Relaxed surfaces of HfMnGe (Pnma)

Miller indices refer to the conventional cell with roughly a = 6.6 Å, b = 3.8 Å, c = 7.9 Å. A slab's termination, or an adsorbate's site, needn't be the most stable one. Unless it was free, the lattice is the bulk crystal's, which may come from another functional.

A (101) slab (12 Ge, 12 Hf and 12 Mn atoms), relaxed in r2SCAN:
36
Lattice="3.8723 0 0 0 10.186 0 0 0 28.673" pbc="T T F"
Ge 0.968 0.632 7.398
Hf 2.904 2.533 7.734
Hf 0.968 8.098 7.992
Mn 2.904 5.816 8.267
Ge 0.968 4.23 8.696
Mn 2.904 10.084 8.861
Mn 0.968 1.827 9.741
Ge 2.904 7.763 9.893
Mn 0.968 6.216 10.319
Hf 2.904 3.906 10.794
Ge 2.904 1.074 11.136
Hf 0.968 9.246 11.117
Ge 0.968 4.887 12.494
Hf 2.904 6.91 12.573
Hf 0.968 2.062 12.829
Mn 2.904 9.937 13.324
Ge 0.968 8.416 13.83
Mn 2.904 4.131 13.907
Ge 2.904 1.77 14.843
Mn 0.968 6.055 14.767
Mn 0.968 0.249 15.349
Hf 2.904 8.124 15.845
Hf 0.968 3.276 16.1
Ge 2.904 5.299 16.179
Ge 0.968 9.112 17.537
Hf 2.904 0.94 17.557
Hf 0.968 6.28 17.88
Mn 2.904 3.97 18.355
Ge 0.968 2.423 18.78
Mn 2.904 8.359 18.933
Mn 0.968 0.102 19.812
Ge 2.904 5.956 19.978
Mn 0.968 4.37 20.407
Hf 2.904 2.088 20.682
Hf 0.968 7.653 20.939
Ge 2.904 9.554 21.276

A (112) slab (20 Ge, 20 Hf and 20 Mn atoms), relaxed in r2SCAN:
60
Lattice="7.6089 0 0 3.9413 10.2615 0 0 0 26.5318" pbc="T T F"
Ge 6.713 7.481 7.416
Ge 2.11 5.083 7.544
Mn 8.253 9.421 7.585
Hf 4.203 6.742 8.044
Mn 1.523 2.671 8.069
Hf 6.422 1.594 8.212
Mn 4.258 3.804 8.198
Hf 7.074 4.815 8.418
Ge 3.704 1.388 8.544
Ge 10.528 9.123 8.647
Hf 5.519 9.828 8.612
Mn 8.91 7.123 8.807
Mn 6.427 7.443 9.991
Ge 7.785 2.884 10.233
Ge 4.965 5.376 10.175
Hf 2.279 4.701 10.413
Hf 8.387 9.707 10.542
Mn 7.239 0.461 10.67
Mn 2.339 1.664 10.698
Hf 5.114 2.675 10.888
Hf 3.57 7.736 11.044
Ge 8.545 7.034 11.334
Ge 5.736 9.534 11.306
Mn 7.087 4.996 11.466
Ge 2.981 3.225 12.618
Mn 4.457 5.253 12.601
Ge 5.808 0.726 12.709
Hf 7.943 2.517 12.975
Hf 6.418 7.547 13.085
Mn 9.247 8.594 13.224
Mn 4.274 9.763 13.308
Hf 3.161 0.549 13.448
Hf 9.245 5.579 13.557
Ge 3.771 7.37 13.824
Mn 5.122 2.843 13.931
Ge 6.598 4.872 13.915
Mn 2.493 3.1 15.066
Ge 1.035 1.062 15.199
Ge 7.785 8.823 15.226
Hf 6.009 0.36 15.489
Hf 4.465 5.422 15.645
Mn 7.24 6.432 15.835
Mn 9.949 7.635 15.863
Hf 5.133 8.65 15.99
Hf 7.3 3.396 16.12
Ge 9.404 5.212 16.3
Ge 4.614 2.72 16.357
Mn 3.152 0.653 16.541
Mn 0.67 0.973 17.725
Hf 8.002 8.529 17.92
Ge 10.601 9.236 17.886
Ge 5.875 6.708 17.989
Hf 2.507 3.282 18.115
Mn 5.322 4.293 18.334
Hf 3.157 6.503 18.321
Hf 5.377 1.356 18.489
Mn 8.057 5.425 18.464
Mn 5.268 8.937 18.947
Ge 7.47 3.014 18.988
Ge 2.868 0.615 19.116

A (013) slab (20 Ge, 20 Hf and 20 Mn atoms), relaxed in r2SCAN:
60
Lattice="6.5499 0 0 0 13.993 0 0 0 24.6077" pbc="T T F"
Ge 1.646 6.533 7.546
Ge 1.629 13.53 7.546
Hf 0.15 4.22 7.72
Hf 3.125 11.217 7.721
Mn 2.298 2.001 7.865
Mn 0.977 8.998 7.865
Mn 5.655 6.887 8.046
Mn 4.17 13.884 8.046
Ge 4.788 2.381 8.143
Ge 5.037 9.378 8.143
Hf 3.481 4.765 8.56
Hf 6.344 11.762 8.56
Hf 0.166 0.943 9.572
Hf 3.109 7.939 9.572
Ge 1.514 3.426 9.895
Ge 1.761 10.422 9.895
Mn 0.978 5.907 9.982
Mn 2.297 12.903 9.982
Mn 5.583 3.708 10.304
Mn 4.241 10.705 10.304
Ge 5.042 6.176 10.432
Ge 4.782 13.173 10.432
Hf 3.473 1.637 10.646
Hf 6.352 8.633 10.646
Hf 3.115 4.783 11.83
Hf 0.16 11.779 11.83
Ge 1.508 0.241 11.972
Ge 1.767 7.237 11.972
Mn 0.952 2.663 12.185
Mn 2.323 9.66 12.185
Mn 5.598 0.552 12.422
Mn 4.227 7.548 12.422
Ge 5.042 2.974 12.636
Ge 4.783 9.971 12.636
Hf 6.389 5.428 12.778
Hf 3.435 12.425 12.778
Hf 3.077 1.578 13.961
Hf 0.198 8.574 13.961
Ge 1.767 4.035 14.176
Ge 1.507 11.031 14.176
Mn 2.308 6.503 14.304
Mn 0.966 13.499 14.304
Mn 4.252 4.304 14.626
Mn 5.572 11.301 14.626
Ge 4.789 6.785 14.713
Ge 5.036 13.782 14.713
Hf 6.384 2.272 15.036
Hf 3.441 9.268 15.036
Hf 0.206 5.446 16.048
Hf 3.069 12.442 16.048
Ge 1.762 0.833 16.465
Ge 1.513 7.83 16.465
Mn 2.38 3.324 16.562
Mn 0.895 10.32 16.562
Mn 4.252 1.213 16.742
Mn 5.573 8.21 16.742
Hf 3.425 5.991 16.887
Hf 6.4 12.987 16.887
Ge 4.921 3.678 17.062
Ge 4.904 10.674 17.062
